Relaxed point defects in Li2PtS2 (Cmc21)

Each is one defect in a periodic cell, named by the atoms that it adds and removes. Nearby atoms may have rearranged, and its site needn't be the most stable one. Unless it was free, the lattice is the bulk crystal's, which may come from another functional.

S in place of one Pt atom (Li24Pt11S25, charge +2), loosely relaxed in r2SCAN:
60
Lattice="3.5115 -9.1218 0 8.7787 4.5609 0 3.5115 0 10.3183" pbc="T T T"
Pt 8.887 -3.232 0.024
Pt 3.394 1.327 0.029
S 3.491 -7.987 0.143
Li 10.531 -5.204 1.194
Li 7.071 -5.083 1.175
Li 1.734 -0.635 1.197
Li 5.251 -0.585 1.171
Li 8.729 -0.517 1.192
Li 3.508 -5.015 1.263
S 7.085 -2.453 1.327
S 3.519 -2.449 1.301
S 5.207 2.087 1.33
S 8.752 2.085 1.293
S 5.251 -6.911 1.385
S 10.567 -2.368 1.367
Li 7.081 -7.614 3.349
Li 5.241 -3.05 3.41
Li 7.049 1.506 3.392
Li 10.553 1.517 3.431
Li 8.769 -3.076 3.48
Li 12.271 -2.99 3.485
S 7.011 -5.107 3.796
S 10.537 -5.09 3.793
S 1.76 -0.529 3.824
S 5.268 -0.546 3.843
S 8.781 -0.547 3.835
S 3.506 -5.007 3.864
Pt 8.768 -5.886 5.125
Pt 8.776 3.236 5.139
Pt 5.277 -5.844 5.169
Pt 7.03 -1.355 5.165
Pt 3.504 -1.32 5.182
Pt 10.536 -1.304 5.181
Li 14.078 -3.993 6.288
Li 5.266 0.555 6.293
Li 12.27 0.574 6.332
Li 7.039 -4.033 6.402
Li 10.548 -4.024 6.367
Li 8.756 0.537 6.372
S 7.033 -6.701 6.48
S 8.794 -2.174 6.495
S 5.272 -2.113 6.524
S 12.312 -2.14 6.477
S 7.005 2.451 6.476
S 10.505 2.469 6.528
Li 3.554 -1.624 8.446
Li 13.96 -1.466 8.443
Li 8.821 -6.055 8.524
Li 10.523 -1.54 8.544
Li 7.147 -1.593 8.576
Li 8.682 2.965 8.555
S 7.052 -4.099 9.008
S 10.627 -4.055 9.012
S 14.127 -4.007 9.029
S 8.673 0.491 9.005
S 12.25 0.495 8.97
S 5.203 0.553 9.006
Pt 5.258 -3.274 10.292
Pt 8.828 -3.258 10.315
Pt 10.478 1.286 10.303

S in place of one Pt atom (Li24Pt11S25, charge -2), loosely relaxed in r2SCAN:
60
Lattice="3.5115 -9.1218 0 8.7787 4.5609 0 3.5115 0 10.3183" pbc="T T T"
Pt 5.146 -3.243 0.099
Pt 3.639 1.356 0.051
Pt 1.709 -3.226 0.152
Pt 7.068 1.421 0.182
Li 10.725 -4.913 0.758
Li 1.584 -0.33 0.914
S 10.431 -2.44 1.246
Li 8.793 -0.591 1.237
S 5.347 -6.91 1.328
Li 3.429 -5.212 1.258
Li 6.991 -5.085 1.314
Li 5.25 -0.478 1.289
S 3.454 -2.321 1.433
S 6.919 -2.338 1.367
S 5.281 2.271 1.477
S 8.813 2.284 1.487
Li 8.933 -2.851 3.202
Li 12.239 -2.933 3.185
Li 6.833 -7.356 3.298
Li 7.005 1.706 3.366
Li 10.594 1.694 3.405
Li 5.36 -2.939 3.49
S 3.521 -5.067 3.832
S 7.063 -4.927 3.917
S 10.58 -4.923 3.858
S 5.34 -0.399 3.893
S 8.769 -0.43 3.88
S 1.848 -0.341 3.851
Pt 3.563 -1.309 5.124
Pt 8.843 3.322 5.106
Pt 5.295 -5.844 5.169
Pt 8.833 -5.787 5.184
Pt 7.049 -1.336 5.186
Pt 10.548 -1.297 5.166
Li 8.797 0.526 6.311
Li 5.308 0.617 6.25
S 10.584 2.314 6.332
Li 7.044 -4.073 6.444
Li 10.572 -3.989 6.412
Li 14.003 -3.99 6.374
Li 12.336 0.455 6.43
S 7.126 2.438 6.401
S 7.071 -6.641 6.497
S 5.279 -2.24 6.462
S 8.802 -2.135 6.538
S 12.296 -2.082 6.501
Li 11.901 2.802 8.361
Li 11.858 -6.183 8.526
Li 7.049 -1.783 8.472
S 13.417 -4.432 8.788
Li 10.544 -1.543 8.8
S 5.907 0.348 8.76
S 10.317 -4.094 9.038
S 3.826 0.345 9.108
S 8.946 0.554 9.099
Li 8.535 -6.36 9.226
S 6.916 -4.208 9.16
Li 14.451 -2.239 9.163
S 12.248 0.502 9.152
Pt 12.097 -3.298 10.297

Li in place of one S atom (Li25Pt12S23, charge +1), loosely relaxed in r2SCAN:
60
Lattice="3.5115 -9.1218 0 8.7787 4.5609 0 3.5115 0 10.3183" pbc="T T T"
Pt 1.979 -3.204 0.013
Pt 8.624 -3.222 0.034
Pt 3.513 1.266 0.021
Pt 7.13 1.35 0.006
Pt 5.005 -3.205 0.055
Li 3.466 -5.194 1.134
Li 1.571 -0.492 1.072
Li 5.453 -0.483 1.074
Li 8.817 -0.529 1.147
Li 6.918 -5.098 1.166
Li 10.537 -5.1 1.182
S 5.227 -7.018 1.31
S 10.469 -2.43 1.305
S 5.303 2.139 1.309
S 8.91 2.146 1.334
S 6.851 -2.426 1.38
Li 3.49 -2.366 2.307
Li 7.071 1.589 3.244
Li 8.859 -3.018 3.327
Li 7.057 -7.652 3.383
Li 12.305 -2.951 3.407
S 3.54 -4.881 3.696
Li 5.692 -3.17 3.748
S 1.824 -0.652 3.713
S 5.229 -0.646 3.712
S 8.725 -0.507 3.737
S 7.118 -5.135 3.751
S 10.566 -5.05 3.835
Li 10.249 1.377 4.013
Pt 5.291 -5.816 5.045
Pt 3.528 -1.39 5.131
Pt 7.03 -1.325 5.102
Pt 10.544 -1.195 5.056
Pt 8.815 3.255 5.145
Pt 8.814 -5.904 5.153
Li 7.102 -4.022 6.339
Li 5.27 0.546 6.299
S 6.984 -6.711 6.406
Li 10.54 -3.983 6.351
Li 14.03 -4.029 6.378
S 8.834 -2.057 6.412
S 12.292 -2.038 6.379
Li 12.339 0.546 6.405
S 5.309 -2.149 6.482
Li 8.734 0.546 6.465
S 10.552 2.401 6.495
S 7.071 2.477 6.517
Li 8.832 -6.091 8.623
Li 13.899 -1.564 8.573
Li 3.564 -1.519 8.621
Li 6.991 -1.495 8.627
Li 12.304 -6.064 8.711
Li 10.395 -1.552 8.668
S 7.025 -4.071 8.931
S 10.391 -4.029 9.041
S 13.929 -4.035 8.991
S 5.244 0.529 8.962
S 8.816 0.505 9.018
S 12.398 0.531 9.03
Pt 6.96 -7.8 10.281

Li in place of one S atom (Li25Pt12S23, charge -1), loosely relaxed in r2SCAN:
60
Lattice="3.5115 -9.1218 0 8.7787 4.5609 0 3.5115 0 10.3183" pbc="T T T"
Pt 3.497 1.294 0.038
Pt 2.051 -3.036 0.395
Pt 4.954 -3.025 0.461
Li 8.826 -0.481 0.913
Li 10.521 -5.135 1.028
Li 6.995 -5.044 0.986
Li 1.539 -0.469 1.088
Li 5.458 -0.463 1.147
Li 3.498 -5.144 1.231
S 5.241 -6.935 1.343
S 6.985 -2.374 1.257
S 10.482 -2.325 1.265
S 5.307 2.13 1.331
S 8.806 2.128 1.254
Li 3.424 -2.192 2.373
Li 8.813 -2.974 3.115
Li 7.085 1.659 3.201
Li 6.966 -7.491 3.272
Li 5.83 -3.016 3.314
Li 12.24 -2.945 3.5
S 7.085 -4.99 3.699
S 10.526 -4.994 3.722
S 3.453 -4.859 3.709
S 1.831 -0.569 3.712
S 5.239 -0.605 3.844
S 8.65 -0.544 3.797
Li 10.193 1.336 3.898
Pt 5.267 -5.76 4.974
Pt 8.774 -5.849 5.048
Pt 10.502 -1.288 5.03
Pt 8.765 3.237 5.012
Pt 3.485 -1.392 5.161
Pt 6.996 -1.381 5.209
S 12.325 -2.165 6.22
Li 5.217 0.583 6.309
S 7.02 2.394 6.326
S 6.971 -6.587 6.369
Li 10.586 -4.087 6.362
Li 7.048 -4.021 6.429
Li 14.072 -4.014 6.366
Li 12.203 0.444 6.385
S 10.436 2.373 6.407
S 5.216 -2.204 6.548
S 8.837 -2.154 6.466
Li 8.724 0.446 6.453
Li 8.932 3.002 8.438
Li 10.395 -1.827 8.674
S 10.824 -4.377 8.794
Li 4.003 -2.1 8.783
Li 14.011 -1.318 8.847
S 11.956 0.121 8.784
Li 8.853 -5.874 8.929
S 14.059 -3.996 8.946
Li 7.072 -1.505 8.877
S 8.706 0.483 9.003
S 5.251 0.562 8.983
S 7.049 -4.001 9.203
Pt 10.548 1.279 10.245
Pt 6.993 -7.746 10.287
Pt 12.256 -3.252 10.253

Li in place of one Pt atom (Li25Pt11S24, charge -1), loosely relaxed in r2SCAN:
60
Lattice="3.5115 -9.1218 0 8.7787 4.5609 0 3.5115 0 10.3183" pbc="T T T"
Pt 5.233 -3.258 0.036
Pt 3.495 1.288 0.009
Pt 7.011 1.353 0.034
Pt 1.738 -3.219 0.052
Li 10.418 -5.053 1.122
Li 1.854 -0.527 1.128
Li 3.482 -5.145 1.228
Li 6.946 -5.127 1.241
Li 8.821 -0.558 1.24
Li 5.251 -0.546 1.214
S 5.258 -6.978 1.337
S 7.019 -2.398 1.319
S 10.484 -2.413 1.326
S 8.759 2.277 1.332
S 3.498 -2.432 1.399
S 5.24 2.164 1.36
Li 6.795 -7.398 3.22
Li 12.282 -2.96 3.2
Li 8.908 -2.848 3.23
Li 6.953 1.605 3.401
Li 10.58 1.583 3.458
Li 5.335 -3.008 3.553
S 1.809 -0.454 3.839
S 5.307 -0.473 3.843
S 3.535 -5.077 3.865
S 7.054 -5.002 3.938
S 10.533 -5.016 3.865
S 8.789 -0.41 3.892
Pt 8.811 3.253 5.137
Pt 5.283 -5.898 5.214
Pt 8.814 -5.875 5.229
Pt 3.551 -1.327 5.155
Pt 7.039 -1.326 5.176
Pt 10.545 -1.304 5.193
Li 10.537 -4.01 6.325
Li 7.059 -4.069 6.421
Li 14.038 -4.06 6.388
Li 5.306 0.5 6.378
Li 8.801 0.51 6.368
Li 12.297 0.521 6.363
S 10.567 2.362 6.436
S 5.29 -2.232 6.461
S 12.283 -2.181 6.5
S 8.79 -2.142 6.532
S 7.094 2.361 6.471
S 7.045 -6.722 6.554
Li 9.161 -6.24 8.432
Li 6.909 -1.567 8.465
Li 13.707 -1.64 8.509
Li 8.935 3.033 8.486
Li 10.386 -1.55 8.701
Li 12.309 3.104 8.733
S 13.942 -4.183 8.91
S 5.389 0.345 8.915
S 10.475 -4.08 8.988
S 8.796 0.505 9.024
S 12.281 0.536 9.021
S 6.977 -4.146 9.084
Li 7.026 -7.718 10.079
Pt 12.264 -3.262 10.285

Pt in place of one S atom (Li24Pt13S23, charge -2), loosely relaxed in r2SCAN:
60
Lattice="3.5115 -9.1218 0 8.7787 4.5609 0 3.5115 0 10.3183" pbc="T T T"
Pt 8.78 -3.249 0.012
Pt 5.233 -3.257 0.059
Li 10.504 -5.246 1.104
Li 1.772 -0.737 1.072
S 5.27 -6.904 1.243
Li 3.366 -4.92 1.182
Li 8.765 -0.641 1.158
S 8.763 2.059 1.219
Li 7.062 -5.041 1.32
S 10.572 -2.434 1.321
Li 5.38 -0.403 1.301
S 7.033 -2.44 1.358
S 5.141 2.231 1.397
S 3.731 -2.23 1.51
Li 6.984 1.669 3.127
Li 10.546 1.699 3.054
Li 12.336 -2.961 3.244
Li 7.011 -7.385 3.283
Li 5.333 -2.715 3.36
Li 8.778 -3.031 3.687
S 10.508 -5.025 3.821
S 1.752 -0.391 3.761
S 3.511 -5.076 3.857
S 7.009 -4.958 3.918
S 8.795 -0.496 3.856
S 5.373 -0.253 3.961
Pt 3.525 -1.189 5.109
Pt 8.793 3.333 5.12
Pt 5.259 -5.844 5.24
Pt 8.776 -5.839 5.2
Pt 7.053 -1.267 5.23
Pt 10.555 -1.341 5.201
Li 12.274 0.71 6.008
Li 10.555 -4.034 6.444
Li 14.064 -3.961 6.415
Li 5.311 0.619 6.39
Li 8.812 0.565 6.395
S 10.565 2.486 6.403
Li 6.967 -4.026 6.477
S 8.793 -2.241 6.479
S 5.22 -2.082 6.478
S 7.076 2.487 6.49
S 7.037 -6.68 6.552
S 12.291 -1.946 6.672
Pt 12.173 -0.427 8.319
Li 12.266 2.634 8.468
Li 9.97 -1.692 8.615
Li 5.614 -6.132 8.755
Li 8.827 -6.056 8.852
S 14.043 -4.153 9.023
S 6.97 -4.051 9.032
S 10.508 -4.109 9.038
S 5.294 0.435 8.99
S 8.799 0.44 8.96
Li 8.854 2.961 8.954
Li 6.921 -1.53 9.095
Pt 4.938 -3.531 10.022
Pt 10.773 1.037 10.042
Pt 7.038 -7.858 10.314
Pt 7.06 1.29 10.301

Pt in place of one S atom (Li24Pt13S23, charge -1, atomic moments summing to 0.8 μB), loosely relaxed in r2SCAN:
60
Lattice="3.5115 -9.1218 0 8.7787 4.5609 0 3.5115 0 10.3183" pbc="T T T"
Pt 3.528 -7.841 0.007
Pt 5.256 -3.27 0.001
Pt 8.802 -3.236 0.036
Li 10.523 -5.182 1.131
Li 1.756 -0.635 1.105
Li 8.776 -0.612 1.053
Li 7.067 -5.086 1.236
Li 3.464 -5.046 1.196
Li 5.335 -0.516 1.196
S 8.774 2.054 1.23
S 5.281 -6.94 1.284
S 3.567 -2.363 1.341
S 5.23 2.178 1.308
S 7.016 -2.455 1.364
S 10.586 -2.425 1.352
Li 6.912 1.582 3.22
Li 10.424 1.614 3.208
Li 6.979 -7.541 3.318
Li 5.193 -2.894 3.289
Li 12.29 -2.935 3.287
Li 8.74 -3.066 3.66
S 10.485 -5.036 3.82
S 8.792 -0.555 3.828
S 1.731 -0.43 3.794
S 6.985 -5.104 3.861
S 3.52 -5.006 3.9
S 5.312 -0.42 3.85
Pt 3.503 -1.207 5.143
Pt 8.764 -5.888 5.179
Pt 7.026 -1.289 5.194
Pt 8.751 3.359 5.168
Pt 5.241 -5.798 5.284
Pt 10.55 -1.238 5.258
Li 12.257 0.769 6.071
Li 6.964 -4.006 6.413
Li 10.505 -3.997 6.434
Li 14.063 -3.957 6.438
Li 5.286 0.57 6.375
Li 8.767 0.6 6.375
S 7.021 -6.726 6.528
S 8.776 -2.178 6.494
S 5.22 -2.07 6.501
S 7.033 2.472 6.513
S 10.523 2.527 6.474
S 12.277 -1.713 6.83
Pt 12.349 -0.117 8.536
Li 10.196 -1.626 8.647
Li 12.353 2.695 8.594
Li 5.676 -6.158 8.726
Li 8.868 -6.104 8.672
Li 6.999 -1.554 8.78
Li 8.919 2.978 8.808
S 8.778 0.448 8.943
S 7.036 -4.091 8.961
S 10.558 -4.094 9.028
S 14.043 -4.11 9.026
S 5.282 0.453 8.985
Pt 5.186 -3.381 10.224
Pt 10.627 1.175 10.195
Pt 7.049 1.299 10.277

Pt in place of one Li atom (Li23Pt13S24, charge +3), loosely relaxed in r2SCAN:
60
Lattice="3.5115 -9.1218 0 8.7787 4.5609 0 3.5115 0 10.3183" pbc="T T T"
Pt 1.768 -3.364 0.043
Pt 8.847 -3.019 0.014
Pt 6.975 1.341 0.002
Pt 3.417 1.482 0.035
Pt 5.303 -3.316 0.131
Li 10.524 -5.197 1.158
Li 7.18 -5.05 1.199
Li 1.688 -0.621 1.209
Pt 3.534 -5.164 1.291
S 7.038 -2.273 1.346
Li 5.272 -0.455 1.269
Li 8.695 -0.447 1.26
S 8.791 2.114 1.302
S 5.07 -7.031 1.388
S 3.5 -2.444 1.362
S 10.69 -2.45 1.386
S 5.242 2.167 1.379
Li 7.131 -7.594 3.522
Li 5.325 -3.008 3.478
Li 8.71 -2.996 3.457
Li 7.019 1.54 3.484
Li 10.414 1.527 3.536
S 3.482 -5.006 3.705
S 7.049 -5.011 3.723
Li 12.311 -3.165 3.7
S 10.569 -5.063 3.77
S 1.841 -0.549 3.846
S 8.758 -0.477 3.809
S 5.275 -0.535 3.892
Pt 5.263 -5.855 4.975
Pt 10.539 -1.324 5.042
Pt 8.785 -5.829 5.087
Pt 8.8 3.268 5.137
Pt 3.542 -1.371 5.22
Pt 7.053 -1.31 5.193
Li 7.041 -3.984 6.107
Li 10.54 -3.996 6.312
Li 14.092 -4.039 6.314
S 12.318 -2.141 6.336
Li 5.26 0.544 6.319
S 6.985 -6.63 6.377
Li 8.748 0.55 6.364
Li 12.29 0.539 6.392
S 7.007 2.472 6.435
S 5.342 -2.196 6.542
S 8.844 -2.065 6.521
S 10.512 2.388 6.504
Li 8.904 -6.187 8.291
Li 13.886 -1.59 8.263
Li 8.95 3.044 8.464
Li 6.882 -1.454 8.557
Li 12.25 3.038 8.557
Li 10.476 -1.427 8.667
S 13.975 -4.017 8.952
S 5.291 0.53 8.954
S 12.267 0.526 8.985
S 10.618 -3.964 9.111
S 8.647 0.553 9.089
S 7.096 -4.476 9.346
Pt 6.999 -7.997 10.314

Pt in place of one Li atom (Li23Pt13S24, charge +1), loosely relaxed in r2SCAN:
60
Lattice="3.5115 -9.1218 0 8.7787 4.5609 0 3.5115 0 10.3183" pbc="T T T"
Pt 5.169 -3.282 0.008
Pt 1.651 -3.246 0.037
Pt 6.91 1.327 0.039
Pt 3.397 1.298 0.072
Li 1.624 -0.65 1.038
Li 3.352 -5.085 1.117
S 10.424 -2.428 1.241
Li 5.193 -0.574 1.206
Li 8.684 -0.549 1.196
S 5.125 -6.956 1.288
Li 10.5 -5.072 1.251
Li 7.007 -5.048 1.287
S 6.959 -2.441 1.287
S 3.441 -2.49 1.386
S 8.665 2.128 1.368
S 5.157 2.176 1.373
Pt 4.496 -7.669 3.347
Li 9.008 -3.011 3.369
Li 5.554 -2.911 3.378
Li 10.437 1.367 3.369
Li 7.044 1.585 3.419
Li 7.294 -7.473 3.535
S 1.763 -0.691 3.612
S 3.587 -5.513 3.742
S 10.498 -5.034 3.832
S 8.859 -0.556 3.833
S 5.347 -0.421 3.783
S 7.047 -4.965 3.956
Pt 3.539 -1.26 5.029
Pt 8.814 3.3 5.067
Pt 8.817 -5.851 5.228
Pt 10.61 -1.391 5.18
Pt 7.057 -1.252 5.165
Pt 5.305 -5.827 5.302
Li 5.312 0.587 6.342
Li 10.543 -3.991 6.364
Li 14.094 -4.004 6.43
Li 7.041 -3.93 6.377
S 5.246 -2.049 6.449
Li 8.811 0.556 6.365
S 10.587 2.434 6.351
S 8.792 -2.054 6.549
Li 12.315 0.534 6.47
S 7.12 2.463 6.48
S 7.076 -6.645 6.615
S 12.323 -2.17 6.582
Li 8.714 -6.075 8.465
Li 12.184 2.994 8.512
Li 7.018 -1.539 8.552
Li 12.149 -6.066 8.729
Li 10.448 -1.555 8.691
Li 13.955 -1.528 8.666
S 10.407 -4.108 8.962
S 13.979 -4.12 8.96
S 6.905 -4.033 8.996
S 5.214 0.498 8.977
S 8.655 0.528 9.041
S 12.176 0.523 9.018
Pt 6.939 -7.808 10.27
Pt 12.197 -3.287 10.254

Pt in place of one Li atom (Li23Pt13S24, charge +2, atomic moments summing to 0.8 μB), relaxed in r2SCAN:
60
Lattice="3.5115 -9.1218 0 8.7787 4.5609 0 3.5115 0 10.3183" pbc="T T T"
Pt 1.742 -3.306 0.018
Pt 3.423 1.443 0.046
Pt 5.282 -3.239 0.059
Li 10.511 -5.156 1.164
Li 7.092 -5.062 1.158
Li 1.669 -0.592 1.218
Li 8.755 -0.473 1.222
S 7.029 -2.262 1.302
Li 5.271 -0.452 1.254
S 8.766 2.139 1.295
S 5.079 -7.045 1.411
Pt 3.545 -5.11 1.377
S 3.489 -2.47 1.367
S 10.629 -2.466 1.369
S 5.241 2.176 1.371
Li 5.372 -2.986 3.41
Li 8.754 -2.991 3.381
Li 7.1 -7.582 3.484
Li 7.01 1.544 3.461
Li 10.4 1.528 3.525
Li 12.306 -3.137 3.647
S 7.062 -5.014 3.731
S 10.587 -5.062 3.797
S 3.499 -4.987 3.753
S 8.779 -0.486 3.801
S 1.84 -0.549 3.862
S 5.277 -0.517 3.879
Pt 5.28 -5.859 5.005
Pt 8.799 -5.843 5.097
Pt 10.548 -1.327 5.064
Pt 3.555 -1.371 5.222
Pt 7.061 -1.306 5.175
Pt 8.812 3.239 5.154
Li 7.057 -3.978 6.087
Li 10.545 -3.999 6.313
Li 14.101 -4.04 6.319
Li 5.262 0.541 6.326
S 7.005 -6.637 6.4
S 12.333 -2.143 6.356
Li 8.761 0.533 6.366
Li 12.312 0.537 6.399
S 7.015 2.438 6.448
S 5.359 -2.185 6.539
S 8.832 -2.088 6.511
S 10.537 2.361 6.504
Li 13.87 -1.606 8.33
Li 8.943 -6.169 8.351
Li 8.958 3.032 8.475
Li 6.89 -1.468 8.59
Li 12.27 3.035 8.62
Li 10.446 -1.438 8.725
S 13.978 -4.048 8.947
S 10.568 -3.967 9.031
S 5.282 0.521 8.976
S 12.257 0.519 8.975
S 8.655 0.56 9.059
S 7.064 -4.475 9.396
Pt 6.988 -7.972 10.312
Pt 12.319 -3.087 10.307
Pt 10.479 1.338 10.316

One Li vacancy (Li47Pt24S48, charge -1), relaxed in r2SCAN:
119
Lattice="0 9.1218 10.3183 0 9.1218 -10.3183 -10.5345 9.1218 0" pbc="T T T"
Li -3.499 13.135 -9.115
S -1.778 11.252 -8.992
S -7.008 15.86 -8.962
Li -8.801 17.777 -8.985
Li -3.204 10.701 -6.82
Li -8.743 15.238 -6.809
Li -5.236 15.219 -6.822
S -7.016 13.177 -6.503
S -3.506 13.208 -6.492
S -1.77 8.614 -6.385
S -8.767 17.73 -6.385
Pt -8.772 12.368 -5.163
Pt -5.255 12.363 -5.169
Pt -3.518 7.752 -5.101
Pt 0 7.792 -5.077
Pt -1.745 12.443 -5.124
Pt -7.017 16.864 -5.102
Li -5.231 9.652 -3.974
Li -1.695 9.724 -4.021
Li -6.991 14.202 -3.956
Li -8.834 18.837 -4.027
Li -5.294 18.77 -3.969
Li -10.529 23.403 -3.97
Li -10.531 14.205 -3.938
Li -3.464 14.219 -3.942
S -1.762 6.922 -3.775
S -7.011 11.533 -3.839
S -3.5 11.539 -3.838
S -8.773 16.036 -3.776
S -5.219 16.057 -3.8
S -1.745 16.152 -3.814
S -10.532 20.749 -3.784
S -7.03 20.657 -3.843
Li -7.018 7.588 -1.671
Li -3.5 7.583 -1.709
Li -5.249 12.126 -1.697
Li -1.72 12.151 -1.725
Li -10.532 16.695 -1.697
Li -7.033 16.701 -1.708
Li -3.511 16.706 -1.669
Li -5.284 21.241 -1.697
Li -8.808 21.272 -1.721
Li -1.753 3.032 -1.627
Li -8.781 12.156 -1.627
Li -10.53 25.867 -1.634
S -5.245 9.606 -1.356
S -1.74 9.617 -1.354
S -8.783 18.737 -1.353
S -5.279 18.711 -1.351
S -3.523 5.055 -1.318
S -8.781 9.641 -1.334
S -10.53 14.165 -1.315
S -7.002 14.177 -1.319
S -3.48 14.177 -1.29
S -10.53 23.343 -1.288
Pt -5.268 5.887 0.019
Pt -1.752 5.876 0.006
Pt -10.528 10.446 0.02
Pt -7.004 10.45 -0.025
Pt -3.493 10.443 -0.023
Pt -8.769 14.995 0.007
Pt -5.254 15.009 0.021
Pt -1.746 15.037 0.047
Pt -10.528 19.572 -0.021
Pt -7.023 19.561 -0.023
Pt -3.515 19.566 -0.027
Pt -8.776 24.159 0.046
Li -5.262 8.608 1.211
Li -1.743 8.595 1.187
Li -7.015 13.133 1.205
Li -3.497 13.149 1.193
Li -8.771 17.716 1.187
Li -5.251 17.726 1.21
Li -10.524 22.288 1.2
Li -7.014 22.27 1.191
S -3.504 6.723 1.328
S -8.744 11.247 1.334
S -5.245 11.262 1.312
S -1.742 11.281 1.311
Li -10.522 13.096 1.347
S -10.527 15.837 1.32
S -7.017 15.844 1.33
Li -1.71 17.776 1.33
S -8.774 20.404 1.307
S -5.272 20.381 1.31
S -3.512 15.858 1.36
S -10.527 25.001 1.375
Li -1.706 6.124 3.528
Li -7.289 10.692 3.501
Li -3.548 10.658 3.478
Li -8.801 15.243 3.529
Li -5.268 15.219 3.5
Li -1.76 15.241 3.512
Li -10.519 19.794 3.466
Li -6.953 19.778 3.478
S -1.769 8.666 3.825
S -7.032 13.205 3.822
S -3.518 13.18 3.817
S -0.001 13.194 3.829
S -8.771 17.783 3.823
S -0.002 4.215 3.902
S -5.299 8.607 3.857
S -5.244 17.73 3.856
Pt -5.279 12.363 5.146
Pt -3.512 7.815 5.167
Pt 0 7.868 5.167
Pt -8.789 12.44 5.189
Pt -1.76 12.371 5.159
Pt -7.025 16.935 5.166
Li -1.75 9.683 6.372
Li -7.06 14.218 6.374
Li -3.533 14.205 6.363
Li -8.775 18.803 6.373
S -3.523 11.535 6.479
S -5.314 16.06 6.518
S -8.79 16.151 6.505
S -10.532 20.679 6.493
S -1.74 9.637 8.981
S -7.046 14.176 9.026
